Relaxed crystal structures

LiGdSn (P63mc), relaxed in r2SCAN:
{"group": "P6_3mc", "cell": {"a": 9.424, "c": 7.439}, "sites": [["Li", "2b", "1/3", "2/3", 0], ["Li", "6c", 0.1669, 0.8331, 0.3852], ["Gd", "2a", 0, 0, 0.1747], ["Gd", "6c", 0.4887, 0.5113, 0.6795], ["Sn", "2b", "1/3", "2/3", 0.411], ["Sn", "6c", 0.1668, 0.8332, 0.9431]]}

LiInSn (F-43m), relaxed in r2SCAN:
{"group": "F-43m", "cell": {"a": 6.727}, "sites": [["In", "4a", 0, 0, 0], ["Li", "4b", 0.5, 0.5, 0.5], ["Sn", "4c", 0.25, 0.25, 0.25]]}
